Relaxed point defects in Mg2Te3O8 (C2/c)

Each is one defect in a periodic cell, named by the atoms that it adds and removes. Nearby atoms may have rearranged, and its site needn't be the most stable one. Unless it was free, the lattice is the bulk crystal's, which may come from another functional.

Mg in place of one O atom (Mg13O47Te18, charge -4), loosely relaxed in r2SCAN:
78
Lattice="6.3199 -7.8474 -0.0046 6.3199 7.8474 -0.0046 -1.7122 0 11.4892" pbc="T T T"
Te 6.639 -5.852 0.212
O 9.809 -2.462 0.248
O 3.413 -0.001 0.219
O 9.684 2.74 0.254
Te 8.102 3.812 0.65
Te 7.486 -1.399 0.858
O 1.116 -1.294 1.498
O 5.778 -1.025 1.493
Mg 3.353 3.898 1.501
Mg 3.145 -1.417 1.574
Mg 9.458 0.903 1.618
O 7.691 1.972 1.581
O 7.654 -3.163 1.697
O 5.219 3.104 1.775
O 11.308 -0.188 1.946
O 2.595 -3.435 2.246
O 8.434 -0.652 2.317
Mg 5.675 -6.289 2.74
Te 6.097 1.809 2.776
Te 5.998 -3.526 2.91
Te 6.213 6.583 2.883
O 10.056 1.742 3.445
O 3.346 -0.869 3.536
O 3.271 4.428 3.479
O 0.614 0.361 3.726
O 6.933 2.959 4.013
Mg 8.909 3.464 4.04
Mg 8.705 -1.629 4.075
O 4.233 1.896 4.051
O 6.797 -2.333 4.208
Mg 2.513 0.833 4.284
O 4.377 -3.48 4.42
O 10.682 -0.916 4.475
Te 3.836 3.542 5.038
Te 3.954 -1.76 5.139
Te 10.283 0.748 5.273
O 2.251 -2.597 5.431
O 8.498 0.06 5.357
O 2.226 2.569 5.403
O 8.818 -2.743 6.016
O 8.822 2.548 6.037
O 2.519 -0.081 6.098
Te 7.077 1.758 6.321
Te 7.099 -3.574 6.361
Te 0.855 -1 6.455
O 6.706 -1.899 7.202
O 10.446 -0.272 7.206
O 0.399 0.692 7.213
O 6.741 3.405 7.215
O 4.191 -2.875 7.353
O 4.233 2.22 7.45
Mg 2.324 -3.642 7.46
Mg 8.521 -0.925 7.523
Mg 2.273 1.635 7.504
O 7.702 -4.448 7.93
O 7.512 0.818 7.883
O 1.436 -1.872 7.985
Te 4.946 -7.073 8.685
Te 4.999 -1.783 8.677
Te 4.912 3.491 8.68
O 2.57 -4.479 9.319
O 8.583 -1.915 9.25
O 2.241 0.785 9.305
O -0.59 -0.682 9.483
O 9.526 0.485 9.458
O 5.805 -3.103 9.699
O 3.415 -1.899 9.83
Mg 7.833 1.639 9.754
O 5.988 2.449 9.803
Mg 7.799 -3.682 9.853
Mg 1.379 -1.018 9.888
O 3.432 3.308 9.864
Te 9.196 -1.104 10.854
Te 3.134 -3.714 10.959
Te 2.8 1.408 11
O 1.23 -2.625 11.204
O 7.78 0.139 11.194
O 1.49 2.71 11.345

Mg in place of one O atom (Mg13O47Te18, charge +3, atomic moments summing to 0.6 μB), loosely relaxed in r2SCAN:
78
Lattice="6.3199 -7.8474 -0.0046 6.3199 7.8474 -0.0046 -1.7122 0 11.4892" pbc="T T T"
O 9.584 -2.62 0.316
O 3.244 0.038 0.443
O 9.623 2.611 0.366
Te 1.635 1.028 0.479
Te 7.998 -1.592 0.678
Te 7.965 3.548 0.675
O 1.155 -0.867 1.449
O 5.034 -2.15 1.64
O 7.525 -3.226 1.683
Mg 3.108 -1.644 1.693
Mg 9.439 0.983 1.705
O 7.568 1.889 1.66
O 5.024 2.929 1.693
O 11.458 0.34 1.761
Mg 3.115 3.661 1.759
O 1.667 1.854 2.232
O 8.495 4.445 2.241
O 8.68 -0.787 2.263
Te 6.067 6.809 2.67
Mg 5.864 -6.046 2.922
Te 5.839 -3.251 2.874
Te 5.866 1.747 2.888
O 3.155 -0.781 3.538
O 10.117 1.869 3.55
O 3.281 4.552 3.591
O 0.353 0.241 3.926
O 4.22 -3.255 4.131
O 6.602 -2.104 4.099
Mg 8.496 -1.663 4.065
Mg 2.347 0.973 4.091
O 4.161 1.955 4.1
O 6.746 2.894 4.082
Mg 8.694 3.561 4.067
Te 3.777 -1.61 5.116
Te 3.749 3.577 5.14
O 8.595 -0.049 5.307
Te 10.257 0.892 5.269
O 2.094 2.619 5.396
O 2.166 -2.614 5.467
O 2.357 -0.082 6.04
O 8.735 2.501 5.976
O 8.669 -2.722 6.053
Te 0.752 -1.089 6.427
Te 7.062 1.594 6.36
Te 7.005 -3.635 6.452
O 0.32 0.604 7.328
O 6.659 3.241 7.294
O 6.658 -1.959 7.359
Mg 8.557 -1.068 7.441
O 10.472 -0.359 7.41
Mg 2.293 -3.69 7.454
O 4.202 -3.008 7.457
Mg 2.219 1.547 7.491
O 4.136 2.198 7.454
O 7.691 0.723 7.897
O 7.594 -4.538 7.979
O 1.333 -1.935 7.975
Te 5.023 -7.036 8.613
Te 4.999 -1.8 8.644
Te 5.012 3.361 8.622
O 2.372 -4.524 9.299
O 8.712 -1.927 9.263
O 2.329 0.733 9.363
Mg 7.738 -3.657 9.807
Mg 1.457 -1.079 9.795
O -0.445 -0.363 9.821
Mg 7.776 1.549 9.76
O 5.837 2.172 9.801
O 5.852 -2.937 9.867
O 3.351 -1.96 9.92
O 9.704 0.622 9.896
O 3.321 3.259 9.97
Te 2.968 -3.635 10.834
Te 9.298 -1.057 10.794
Te 3.009 1.594 10.881
O 1.313 -2.708 11.215
O 7.676 -0.088 11.207
O 1.272 2.493 11.315

Mg in place of one O atom (Mg13O47Te18, charge +1, atomic moments summing to 0.5 μB), loosely relaxed in r2SCAN:
78
Lattice="6.3199 -7.8474 -0.0046 6.3199 7.8474 -0.0046 -1.7122 0 11.4892" pbc="T T T"
O 9.567 -2.564 0.283
O 9.648 2.649 0.303
O 3.258 0.087 0.427
Te 7.958 -1.567 0.628
Te 1.506 0.835 0.586
Te 8.001 3.595 0.654
O 1.145 -0.9 1.356
O 7.508 -3.237 1.584
O 7.581 1.925 1.598
O 5.081 -2.045 1.682
Mg 3.111 -1.597 1.689
Mg 9.478 0.991 1.672
O 5.001 2.903 1.708
Mg 3.095 3.652 1.674
O 11.505 0.426 1.767
O 8.566 -0.74 2.201
O 8.623 4.439 2.211
O 1.611 1.734 2.349
Te 5.912 6.739 2.85
Te 5.879 -3.234 2.858
Te 5.92 1.766 2.878
Mg 5.868 -6.089 3.012
O 3.17 -0.724 3.525
O 9.975 1.894 3.51
O 3.167 4.433 3.536
Mg 8.672 -1.582 4.041
O 6.79 2.953 4.027
O 6.733 -2.141 4.079
Mg 2.437 1.051 4.106
Mg 8.731 3.594 4.059
O 4.262 -3.205 4.158
O 10.597 -0.8 4.221
O 4.255 1.948 4.161
Te 3.79 -1.561 5.101
Te 3.818 3.629 5.1
Te 10.319 0.901 5.156
O 8.537 0.078 5.346
O 2.174 -2.541 5.447
O 2.189 2.656 5.455
O 2.346 -0.002 5.991
O 8.767 2.623 5.986
O 8.75 -2.668 6.059
Te 7.086 -3.592 6.401
Te 0.736 -1.003 6.394
Te 7.158 1.63 6.351
O 6.695 -1.911 7.318
O 6.695 3.283 7.314
Mg 2.289 -3.627 7.414
O 4.195 -2.904 7.392
Mg 8.615 -1.03 7.447
O 0.354 0.659 7.357
O 4.176 2.254 7.444
O 10.568 -0.467 7.468
Mg 2.253 1.619 7.483
O 1.337 -1.863 7.936
O 7.773 0.774 7.911
O 7.628 -4.476 7.958
Te 5.025 -7.057 8.624
Te 5.047 -1.753 8.595
Te 5.05 3.413 8.621
O 2.451 -4.476 9.264
O 8.709 -1.879 9.29
O 2.335 0.787 9.34
Mg 7.763 -3.638 9.809
O 5.847 -2.948 9.791
Mg 1.483 -1.012 9.778
Mg 7.827 1.604 9.768
O 5.9 2.238 9.802
O 3.385 -1.901 9.88
O -0.422 -0.343 9.851
O 9.726 0.647 9.927
O 3.374 3.296 9.945
Te 3.007 -3.574 10.803
Te 9.296 -1.036 10.847
Te 2.946 1.651 10.899
O 1.35 -2.659 11.17
O 7.672 -0.041 11.206
O 1.297 2.59 11.289

Mg in place of one O atom (Mg13O47Te18, charge -1, atomic moments summing to 0.7 μB), loosely relaxed in r2SCAN:
78
Lattice="6.3199 -7.8474 -0.0046 6.3199 7.8474 -0.0046 -1.7122 0 11.4892" pbc="T T T"
O 3.53 0.018 0.231
O 9.631 -2.483 0.264
O 9.67 2.661 0.331
Te 7.958 -1.607 0.624
Te 7.998 3.617 0.571
Te 1.44 1.2 1.086
O 7.63 -3.326 1.538
O 5.16 -2.291 1.646
Mg 3.311 -1.495 1.619
O 1.415 -0.78 1.563
Mg 9.419 0.968 1.638
O 7.596 1.946 1.577
Mg 3.295 3.793 1.579
O 11.368 -0.273 1.669
O 5.135 3.042 1.729
Te 6.178 5.969 2.082
O 8.493 -0.739 2.206
O 8.493 4.538 2.178
Te 5.947 1.791 2.84
Te 5.978 -3.45 2.862
Mg 5.429 -7.313 3.385
O 3.421 -0.685 3.521
O 9.935 1.759 3.522
O 3.309 4.557 3.484
O 6.81 -2.255 4.027
O 6.833 2.93 4.022
Mg 8.762 3.606 4.006
O 4.331 -3.302 4.101
Mg 8.718 -1.51 4.078
O 4.26 2.029 4.101
Mg 2.467 0.997 4.25
O 10.553 -0.616 4.523
O 0.615 0.558 4.507
Te 3.901 -1.631 5.08
Te 3.888 3.713 5.065
O 2.261 -2.557 5.32
Te 10.052 1 5.413
O 2.273 2.751 5.432
O 8.33 0.14 5.468
O 8.77 -2.603 6.021
O 8.624 2.646 6.025
O 2.58 -0.017 6.101
Te 0.78 -0.814 6.21
Te 7.134 -3.593 6.344
Te 6.938 1.759 6.407
O 6.649 -1.919 7.235
O 0.326 0.772 7.262
O 6.623 3.424 7.323
Mg 2.195 -3.497 7.393
O 4.189 -3 7.413
Mg 8.46 -0.924 7.42
O 10.341 -0.107 7.385
Mg 2.304 1.635 7.465
O 4.214 2.31 7.466
O 1.388 -1.718 7.836
O 7.691 -4.43 7.918
O 7.519 0.829 7.941
Te 5.019 -1.785 8.562
Te 5.075 -6.989 8.663
Te 4.929 3.538 8.697
O 2.388 -4.432 9.231
O 8.638 -1.784 9.216
O 2.269 0.82 9.28
O -0.588 -0.567 9.627
Mg 1.414 -0.993 9.737
Mg 7.776 1.661 9.749
Mg 7.828 -3.607 9.773
O 5.894 -2.929 9.762
O 5.909 2.399 9.835
O 3.4 -1.911 9.868
O 9.663 0.768 9.861
O 3.367 3.328 9.9
Te 3.03 -3.594 10.773
Te 9.308 -0.936 10.759
Te 2.855 1.516 10.92
O 1.372 -2.681 11.169
O 7.633 0.007 11.171
O 1.382 2.703 11.286

Mg in place of one O atom (Mg13O47Te18, charge -3, atomic moments summing to 0.7 μB), loosely relaxed in r2SCAN:
78
Lattice="6.3199 -7.8474 -0.0046 6.3199 7.8474 -0.0046 -1.7122 0 11.4892" pbc="T T T"
O 3.701 -0.03 0.161
O 9.583 -2.484 0.259
O 9.683 2.63 0.315
Te 7.945 -1.53 0.594
Te 8.022 3.605 0.578
O 1.278 -0.983 1.245
O 7.558 -3.182 1.539
Mg 3.141 3.667 1.493
Te 7.366 -6.223 1.64
Mg 3.205 -1.392 1.555
Mg 9.453 0.961 1.648
O 7.574 1.922 1.556
O 5.088 -2.182 1.672
O 11.213 -0.469 1.666
O 5.018 2.914 1.744
Te 6.19 5.878 2.06
O 8.432 -0.679 2.202
O 8.583 4.448 2.182
Te 5.93 1.737 2.844
Te 5.928 -3.358 2.859
Mg 5.548 -7.418 3.307
O 3.25 -0.684 3.513
O 9.942 1.746 3.516
O 3.253 4.485 3.45
O 6.786 -2.184 4.048
Mg 8.723 -1.536 4.033
O 6.824 2.912 3.997
Mg 8.776 3.592 4.019
O 4.294 -3.256 4.147
Mg 2.302 1.01 4.23
O 4.259 1.941 4.156
O 10.55 -0.664 4.46
O 0.49 0.466 4.748
Te 3.891 3.665 5.023
Te 3.822 -1.571 5.078
O 2.218 -2.55 5.364
Te 10.113 0.96 5.353
O 2.26 2.735 5.441
O 8.374 0.128 5.47
O 8.782 -2.601 6.004
O 8.699 2.632 5.982
O 2.541 -0.032 6.127
Te 7.141 -3.566 6.326
Te 0.723 -0.839 6.319
Te 7.007 1.766 6.389
O 6.67 -1.89 7.218
O 6.714 3.442 7.256
Mg 2.242 -3.491 7.408
O 4.223 -2.987 7.391
Mg 8.5 -0.913 7.424
O 10.38 -0.111 7.427
O 0.351 0.773 7.371
O 4.254 2.385 7.408
Mg 2.342 1.656 7.458
O 7.701 -4.414 7.895
O 1.459 -1.727 7.923
O 7.585 0.853 7.938
Te 5.041 -1.782 8.56
Te 5.086 -6.978 8.718
Te 4.978 3.614 8.656
O 2.486 -4.455 9.236
O 8.621 -1.754 9.224
O 2.396 0.808 9.232
O 5.926 -2.939 9.728
O -0.542 -0.535 9.675
Mg 7.88 -3.615 9.752
Mg 1.466 -0.954 9.795
Mg 7.823 1.667 9.761
O 5.978 2.46 9.77
O 3.479 3.454 9.83
O 3.459 -1.931 9.878
O 9.693 0.751 9.93
Te 3.059 -3.595 10.8
Te 9.317 -0.972 10.806
Te 2.884 1.489 10.918
O 1.388 -2.706 11.136
O 1.459 2.711 11.127
O 7.643 0.012 11.174

Mg in place of one O atom (Mg13O47Te18, charge -5, atomic moments summing to 0.7 μB), loosely relaxed in r2SCAN:
78
Lattice="6.3199 -7.8474 -0.0046 6.3199 7.8474 -0.0046 -1.7122 0 11.4892" pbc="T T T"
Te 6.608 -5.801 0.231
O 9.824 -2.468 0.225
O 3.38 -0.01 0.223
O 9.671 2.747 0.248
Te 8.089 3.83 0.67
Te 7.533 -1.378 0.842
O 1.027 -1.494 1.422
O 5.841 -0.941 1.477
Mg 3.378 3.9 1.508
Mg 3.029 -1.398 1.582
Mg 9.52 0.918 1.621
O 7.703 1.947 1.613
O 7.681 -3.138 1.695
O 5.151 2.897 1.766
O 11.348 -0.14 1.943
O 2.639 -3.45 2.245
O 8.494 -0.656 2.305
Mg 5.801 -6.378 2.815
Te 6.147 1.745 2.829
Te 6.014 6.288 2.762
Te 6.012 -3.538 2.888
O 3.367 -0.835 3.51
O 10.077 1.735 3.46
O 3.242 4.363 3.501
O 0.64 0.507 3.97
O 6.933 3.012 3.989
Mg 8.681 -1.655 4.066
Mg 8.922 3.481 4.057
O 6.786 -2.317 4.19
O 4.277 1.879 4.164
Mg 2.499 0.869 4.32
O 4.39 -3.466 4.396
O 10.601 -0.983 4.45
Te 3.966 -1.739 5.102
Te 3.869 3.545 5.077
Te 10.306 0.707 5.22
O 8.489 0.084 5.349
O 2.269 -2.577 5.397
O 2.255 2.61 5.478
O 8.801 -2.698 6.041
O 8.833 2.581 6.034
O 2.564 -0.065 6.125
Te 0.855 -0.942 6.349
Te 7.11 1.768 6.318
Te 7.105 -3.57 6.368
O 6.684 -1.892 7.208
O 10.457 -0.316 7.213
O 0.394 0.712 7.203
O 6.745 3.402 7.228
O 4.186 -2.874 7.355
Mg 2.301 -3.592 7.451
Mg 8.524 -0.946 7.487
Mg 2.268 1.646 7.506
O 4.227 2.247 7.46
O 7.687 -4.433 7.95
O 1.393 -1.834 7.913
O 7.539 0.813 7.873
Te 4.955 -7.083 8.643
Te 4.981 -1.768 8.667
Te 4.923 3.497 8.699
O 8.594 -1.897 9.24
O 2.547 -4.463 9.312
O 2.22 0.797 9.307
O -0.59 -0.659 9.504
O 9.544 0.509 9.467
O 5.802 -3.068 9.703
Mg 7.839 1.643 9.746
O 3.385 -1.887 9.811
Mg 1.373 -1.022 9.838
O 5.979 2.415 9.798
Mg 7.803 -3.66 9.864
O 3.44 3.329 9.88
Te 9.216 -1.088 10.843
Te 3.112 -3.712 10.961
Te 2.78 1.395 11.013
O 1.19 -2.63 11.187
O 7.791 0.147 11.188
O 1.48 2.715 11.341

Mg in place of one Te atom (Mg13O48Te17, charge -2), loosely relaxed in r2SCAN:
78
Lattice="6.3199 -7.8474 -0.0046 6.3199 7.8474 -0.0046 -1.7122 0 11.4892" pbc="T T T"
O 9.583 -2.58 0.324
O 3.254 0.044 0.271
O 9.58 2.656 0.358
Te 1.622 0.989 0.649
Te 7.942 3.611 0.619
Te 7.861 -1.775 0.725
O 4.957 -2.364 1.32
O 1.197 -0.698 1.544
Mg 3.149 -1.635 1.629
O 7.499 1.92 1.555
O 7.517 -3.392 1.655
O 11.336 0.342 1.711
Mg 9.382 0.96 1.668
O 5.026 2.942 1.691
Mg 3.111 3.612 1.732
O 8.446 -0.806 2.243
O 2.25 1.807 2.213
O 8.453 4.497 2.191
Mg 5.891 -3.069 2.867
Te 5.891 1.772 2.868
Te 5.891 7.012 2.868
O 3.336 -0.806 3.492
O 9.533 1.807 3.521
O 3.327 4.497 3.544
O 0.446 0.343 4.025
O 6.756 2.941 4.046
Mg 8.671 3.612 4.003
O 4.265 -3.392 4.08
Mg 8.632 -1.635 4.106
Mg 2.401 0.96 4.068
O 10.585 -0.698 4.192
O 4.282 1.921 4.18
O 6.822 -2.362 4.416
Te 3.922 -1.775 5.01
Te 10.16 0.99 5.086
Te 3.839 3.613 5.116
O 2.2 -2.579 5.41
O 2.202 2.657 5.377
O 8.528 0.045 5.463
O 2.428 0 6.04
O 8.828 -2.683 6.092
O 8.759 2.577 6.06
Te 7.045 -3.501 6.226
Te 0.829 -0.981 6.369
Te 7.116 1.628 6.405
O 6.664 -1.873 7.271
O 0.337 0.683 7.3
O 6.678 3.312 7.303
O 4.19 -2.964 7.442
Mg 8.592 -1.022 7.439
O 10.502 -0.345 7.431
Mg 2.214 1.686 7.403
O 4.187 2.251 7.445
Mg 2.288 -3.633 7.52
O 7.67 -4.404 7.871
O 1.378 -1.845 7.942
O 7.703 0.784 7.972
Te 5.035 -7.019 8.612
Te 5.034 -1.781 8.613
Te 5.035 3.433 8.612
O 8.694 -1.846 9.282
O 2.368 0.784 9.252
O 2.4 -4.404 9.353
Mg 7.782 -3.633 9.704
O 5.88 -2.964 9.782
Mg 1.478 -1.022 9.786
O -0.433 -0.346 9.792
Mg 7.855 1.686 9.821
O 5.882 2.25 9.778
O 9.733 0.684 9.925
O 3.392 3.311 9.921
O 3.406 -1.873 9.955
Te 2.953 1.628 10.82
Te 9.242 -0.98 10.855
Te 3.023 -3.501 10.999
O 1.24 -2.685 11.132
O 7.642 -0.001 11.183
O 1.31 2.576 11.164

Mg in place of one Te atom (Mg13O48Te17, charge -1, atomic moments summing to 0.8 μB), loosely relaxed in r2SCAN:
78
Lattice="6.3199 -7.8474 -0.0046 6.3199 7.8474 -0.0046 -1.7122 0 11.4892" pbc="T T T"
O 9.592 -2.577 0.337
O 3.262 0.047 0.271
O 9.576 2.695 0.348
Te 1.627 0.997 0.645
Te 7.897 3.602 0.627
Te 7.882 -1.767 0.728
O 4.905 -2.46 1.323
O 1.194 -0.687 1.542
Mg 3.1 -1.635 1.628
O 7.508 1.907 1.551
O 7.513 -3.384 1.654
O 11.338 0.349 1.709
Mg 9.392 0.961 1.681
O 5.036 2.939 1.692
Mg 3.117 3.613 1.735
O 2.251 1.815 2.212
O 8.426 4.496 2.187
O 8.439 -0.806 2.26
Mg 5.89 -3.157 2.866
Te 5.891 1.765 2.868
Te 5.891 7.016 2.868
O 3.343 -0.805 3.476
O 9.532 1.815 3.523
O 3.355 4.495 3.548
O 0.444 0.349 4.026
O 6.747 2.938 4.045
Mg 8.665 3.613 4
O 4.268 -3.385 4.081
Mg 8.681 -1.636 4.108
Mg 2.389 0.961 4.054
O 10.588 -0.688 4.194
O 4.273 1.907 4.186
O 6.873 -2.467 4.416
Te 3.901 -1.768 5.007
Te 10.156 0.997 5.09
Te 3.883 3.603 5.109
O 2.191 -2.577 5.398
O 2.203 2.696 5.387
O 8.521 0.047 5.463
O 2.424 0.001 6.021
O 8.876 -2.658 6.12
O 8.755 2.578 6.063
Te 7.131 -3.489 6.233
Te 0.814 -0.969 6.367
Te 7.113 1.63 6.41
O 6.68 -1.883 7.263
O 0.347 0.695 7.302
O 6.688 3.314 7.321
O 4.199 -2.99 7.439
O 10.509 -0.326 7.43
Mg 2.238 1.66 7.396
O 4.192 2.268 7.43
Mg 2.287 -3.627 7.494
Mg 8.609 -0.996 7.457
O 7.67 -4.417 7.868
O 1.39 -1.837 7.931
O 7.693 0.784 7.979
Te 5.035 -7 8.612
Te 5.035 -1.806 8.611
Te 5.035 3.443 8.611
O 2.379 0.784 9.246
O 8.682 -1.837 9.294
O 2.394 -4.414 9.356
Mg 7.782 -3.626 9.73
O 5.871 -2.989 9.784
Mg 1.462 -0.995 9.768
O -0.439 -0.327 9.794
Mg 7.832 1.661 9.827
O 5.878 2.267 9.793
O 9.724 0.697 9.922
O 3.381 3.315 9.901
O 3.39 -1.883 9.961
Te 2.958 1.632 10.813
Te 9.257 -0.967 10.857
Te 2.94 -3.489 10.992
O 1.194 -2.657 11.105
O 7.646 0.002 11.202
O 1.315 2.578 11.16

Te in place of one O atom (Mg12O47Te19, charge +2), loosely relaxed in r2SCAN:
78
Lattice="6.3199 -7.8474 -0.0046 6.3199 7.8474 -0.0046 -1.7122 0 11.4892" pbc="T T T"
O 9.55 -2.599 0.263
O 9.627 2.626 0.275
O 3.275 0.022 0.365
Te 1.572 0.837 0.401
Te 7.924 -1.581 0.574
Te 8.012 3.625 0.633
O 1.112 -0.825 1.343
O 11.029 -0.278 1.482
O 7.504 -3.243 1.584
Mg 9.405 0.966 1.63
O 7.569 1.958 1.573
O 5.083 -1.895 1.702
Mg 3.103 -1.558 1.732
O 5.018 2.939 1.703
Mg 3.118 3.664 1.681
O 8.403 -0.716 2.163
O 8.646 4.464 2.193
O 1.937 1.711 2.429
Te 5.865 6.849 2.775
Te 5.869 -3.112 2.85
Te 5.954 1.801 2.87
Te 6.338 -6.097 3.086
O 9.834 1.828 3.505
O 3.241 4.493 3.525
O 3.119 -0.758 3.615
Mg 8.66 -1.565 3.996
O 6.831 2.976 4.027
Mg 8.72 3.623 4.035
O 6.721 -2.066 4.119
O 4.239 -3.231 4.216
O 10.641 -0.735 4.201
O 4.379 2.018 4.226
Mg 2.676 1.056 4.262
Te 3.878 3.719 5.121
Te 3.791 -1.622 5.18
Te 10.158 0.943 5.152
O 8.514 0.021 5.384
O 2.135 -2.545 5.519
O 2.287 2.691 5.461
O 8.766 -2.655 6.041
O 8.778 2.546 5.989
O 2.34 0.024 6.091
Te 7.107 -3.602 6.356
Te 7.089 1.651 6.377
Te 0.734 -0.97 6.481
O 6.655 -1.936 7.256
O 6.709 3.314 7.309
Mg 2.271 -3.624 7.443
O 4.155 -2.901 7.368
Mg 8.567 -1.03 7.433
O 0.324 0.681 7.439
O 4.207 2.307 7.436
O 10.543 -0.432 7.538
Mg 2.289 1.644 7.504
O 7.634 -4.483 7.923
O 7.722 0.777 7.912
O 1.275 -1.864 8.012
Te 4.944 -6.963 8.64
Te 5.057 -1.799 8.596
Te 5.054 3.454 8.636
O 8.589 -1.905 9.216
O 2.462 -4.513 9.265
O 2.44 0.781 9.333
O 5.806 -3.068 9.739
Mg 7.732 -3.666 9.761
Mg 1.562 -0.997 9.82
Mg 7.801 1.572 9.784
O 5.879 2.253 9.8
O 3.396 -1.946 9.872
O 3.37 3.323 9.945
O -0.332 -0.112 9.972
O 9.729 0.636 9.966
Te 3.008 -3.612 10.807
Te 9.247 -1.136 10.804
Te 3.019 1.668 10.887
O 7.603 -0.113 11.095
O 1.354 -2.682 11.159
O 1.307 2.529 11.26

Te in place of one O atom (Mg12O47Te19, charge +4), loosely relaxed in r2SCAN:
78
Lattice="6.3199 -7.8474 -0.0046 6.3199 7.8474 -0.0046 -1.7122 0 11.4892" pbc="T T T"
O 9.589 -2.552 0.236
Te 1.533 0.788 0.31
O 9.617 2.669 0.296
O 3.236 0.015 0.397
Te 7.981 -1.52 0.568
Te 7.969 3.638 0.612
O 1.036 -0.826 1.324
O 7.516 -3.204 1.549
O 5.051 -1.974 1.614
O 7.563 1.964 1.569
Mg 3.193 3.743 1.631
Mg 3.065 -1.589 1.695
Mg 9.4 1.087 1.672
O 5.05 2.973 1.688
O 11.575 0.695 1.896
O 8.641 -0.727 2.144
O 8.55 4.486 2.189
O 1.602 1.713 2.567
Te 5.894 -3.118 2.773
Te 5.844 6.777 2.818
Te 5.939 1.797 2.852
Te 6.166 -6.1 3.307
O 3.209 4.458 3.512
O 3.155 -0.809 3.575
O 9.796 1.878 3.566
O 6.73 -2.087 4.043
Mg 8.682 -1.597 3.98
Mg 8.674 3.621 4.013
O 4.306 -3.278 4.111
O 10.632 -0.723 4.133
O 6.796 2.937 4.059
Mg 2.674 0.973 4.239
O 4.321 1.98 4.152
Te 3.825 -1.677 5.131
Te 3.816 3.649 5.1
Te 10.064 0.948 5.217
O 8.488 -0.059 5.384
O 2.206 2.61 5.421
O 2.199 -2.641 5.477
O 8.746 -2.72 6.043
O 8.76 2.453 6.011
O 2.356 -0.056 6.053
Te 7.072 -3.613 6.398
Te 7.015 1.619 6.41
Te 0.758 -1.055 6.458
O 6.686 -1.951 7.3
O 6.707 3.294 7.304
Mg 2.31 -3.671 7.449
O 4.21 -2.966 7.387
Mg 8.559 -1.044 7.415
O 0.335 0.617 7.395
O 4.196 2.264 7.433
O 10.514 -0.391 7.479
Mg 2.28 1.602 7.5
O 7.604 -4.52 7.943
O 7.673 0.74 7.931
O 1.316 -1.913 7.994
Te 4.978 -6.955 8.571
Te 5.031 -1.781 8.597
Te 5.025 3.435 8.628
O 8.709 -1.901 9.237
O 2.464 -4.526 9.271
O 2.394 0.777 9.349
Mg 7.743 -3.662 9.771
O 5.866 -2.938 9.805
Mg 1.58 -1.031 9.793
Mg 7.79 1.606 9.769
O 5.865 2.257 9.806
O 3.401 -1.957 9.868
O -0.336 -0.138 9.949
O 9.763 0.646 9.912
O 3.353 3.315 9.945
Te 2.993 -3.617 10.815
Te 9.283 -1.067 10.779
Te 3.002 1.665 10.891
O 1.34 -2.672 11.149
O 7.706 -0.031 11.187
O 1.295 2.529 11.298

Te in place of one O atom (Mg12O47Te19, charge +6), loosely relaxed in r2SCAN:
78
Lattice="6.3199 -7.8474 -0.0046 6.3199 7.8474 -0.0046 -1.7122 0 11.4892" pbc="T T T"
O 9.459 -2.502 0.331
O 3.365 0.187 0.279
O 9.575 2.722 0.312
Te 7.973 3.727 0.656
Te 7.741 -1.605 0.783
Te 1.082 0.993 0.886
O 1.305 -0.764 1.512
O 7.451 2.013 1.539
O 4.807 2.415 1.558
O 7.511 -3.304 1.664
Mg 3.232 -1.541 1.714
Mg 9.311 1.098 1.668
Mg 3.037 3.597 1.692
O 11.847 0.616 1.769
O 5.194 -2.104 1.858
O 1.932 1.917 2.245
O 8.57 4.553 2.216
O 8.38 -0.701 2.284
Te 5.796 -3.522 2.905
Te 5.997 1.645 2.945
Te 5.968 6.946 2.952
O 3.447 4.51 3.427
O 3.31 -0.722 3.537
O 9.585 1.94 3.452
Mg 8.717 -1.649 4.03
O 10.592 -0.588 3.96
Mg 2.406 1.015 4.02
O 6.664 3.045 3.972
Mg 8.609 3.7 4.031
O 4.309 1.911 4.077
O 4.228 -3.302 4.216
O 0.57 0.153 4.155
O 6.854 -2.618 4.261
Te 10.196 1.074 4.968
Te 4.007 3.621 4.971
Te 3.88 -1.576 5.1
O 8.577 0.075 5.375
O 2.35 2.681 5.365
O 2.138 -2.464 5.46
O 8.822 -2.692 5.981
O 8.817 2.585 5.96
O 2.556 -0.062 6.065
Te 7.163 -3.613 6.181
Te 0.893 -0.986 6.391
Te 7.281 1.514 6.38
Mg 2.678 1.611 7.11
O 0.557 1.078 7.181
O 4.197 -2.923 7.338
O 6.739 -2.032 7.253
O 6.854 3.315 7.3
Mg 2.356 -3.6 7.45
Mg 8.576 -1.231 7.423
O 4.497 2.135 7.371
O 10.491 -0.801 7.477
O 1.368 -1.831 7.987
O 8.003 0.762 7.966
O 1.714 3.336 8.06
Te 5.297 3.436 8.415
Te 10.646 0.704 8.495
Te 5.025 -1.789 8.554
Te 0.59 1.885 8.934
O 2.206 0.899 9.22
O 2.464 -4.481 9.303
O 8.737 -1.826 9.41
O -0.425 0.054 9.509
O 5.776 -3.038 9.726
Mg 7.679 -3.376 9.83
Mg 1.443 -1.046 9.811
O 5.885 2.359 9.796
O 3.399 -1.864 9.869
Mg 7.759 1.649 9.922
O 9.643 0.648 10.12
Te 3.015 -3.542 10.821
O 1.703 2.83 10.958
Te 9.111 -1.079 11.073
O 1.365 -2.586 11.204
Te 2.964 1.449 11.248
O 7.581 0.018 11.342
